CuMgHBr2 (P2/m)

CuMgHBr2 was modelled from NaMgHCl2 (P2/m; itself a randomly generated crystal) by replacing Cl by Br, then replacing Na by Cu.

The geometry is from PBEsol (GPAW, 550 eV cutoff) under symmetry constraints. Single-point runs followed with the hybrid PBEsol0 (VASP) and PBE+U (VASP; U = 7 eV on Cu d). Values from the machine-learned potential MACE-MPA-0 follow a separate relaxation.

Computing times, on virtual CPUs of a shared server
Method | k-points | One run
PBEsol (GPAW) | 7×7×4 | 57 s on 2 CPUs
PBE+U (VASP) | 7×7×4 | not given
PBEsol0 (VASP) | 4×4×2 | not given
MACE-MPA-0 | n/a | under 1 s on 1 CPU
One run is the wall time to compute the 5-atom cell from scratch, at fixed geometry with those k-points, plus any analysis of its bands, orbitals and charges, which differs between methods.

The cell's proportions changed by 37% as it relaxed. A machine-learned potential finds that this structure, once disturbed, distorts and gains at least 92 meV per atom. The PBEsol0 k-mesh misses a band edge, which was reached by a step of 0.09 eV along the PBEsol bands. The formation energy's elemental references include the Br2 molecule. In PBEsol, the conduction edge lies off the points of symmetry and was only roughly located, which at times puts the electron mass 10% or more off. In PBE+U, the valence edge lies off the points of symmetry and was only roughly located, which at times puts the hole mass 10% or more off.

Band gap (eV): PBEsol gives 1.39, PBEsol0 gives 3.82, PBE+U gives 2.53
Formation energy (eV/atom): PBEsol gives −0.517, MACE-MPA-0 gives −0.524
Volume per atom (Å³): PBEsol gives 19.38, MACE-MPA-0 gives 20.71
Harmonic-mean electron mass (m_e): PBEsol gives 0.445, PBE+U gives 0.467
Harmonic-mean hole mass (m_e): PBEsol gives 1.12, PBE+U gives 0.92

In PBEsol the gap is indirect; the valence edge is mainly Cu d and Br p; the conduction edge is mainly Cu s and Mg s.

At 0 K, MACE-MPA-0 finds it unstable, with imaginary vibration at the zone centre (down to 34i cm⁻¹).

The crystal is monoclinic (P2/m). Its primitive cell in fractional coordinates:
a, b, c = 3.668, 3.698, 7.513 Å; α, β, γ = 90°, 108.04°, 90°
H 0 0.5 0
Cu 0 0.5 0.5
Mg 0.5 0.5 0
Br 0.6495 0 0.2857
Br 0.3505 0 0.7143

Mg has 4 Br at 2.76 and 2 H at 1.83 Å; Cu has 4 Br at 2.53 Å.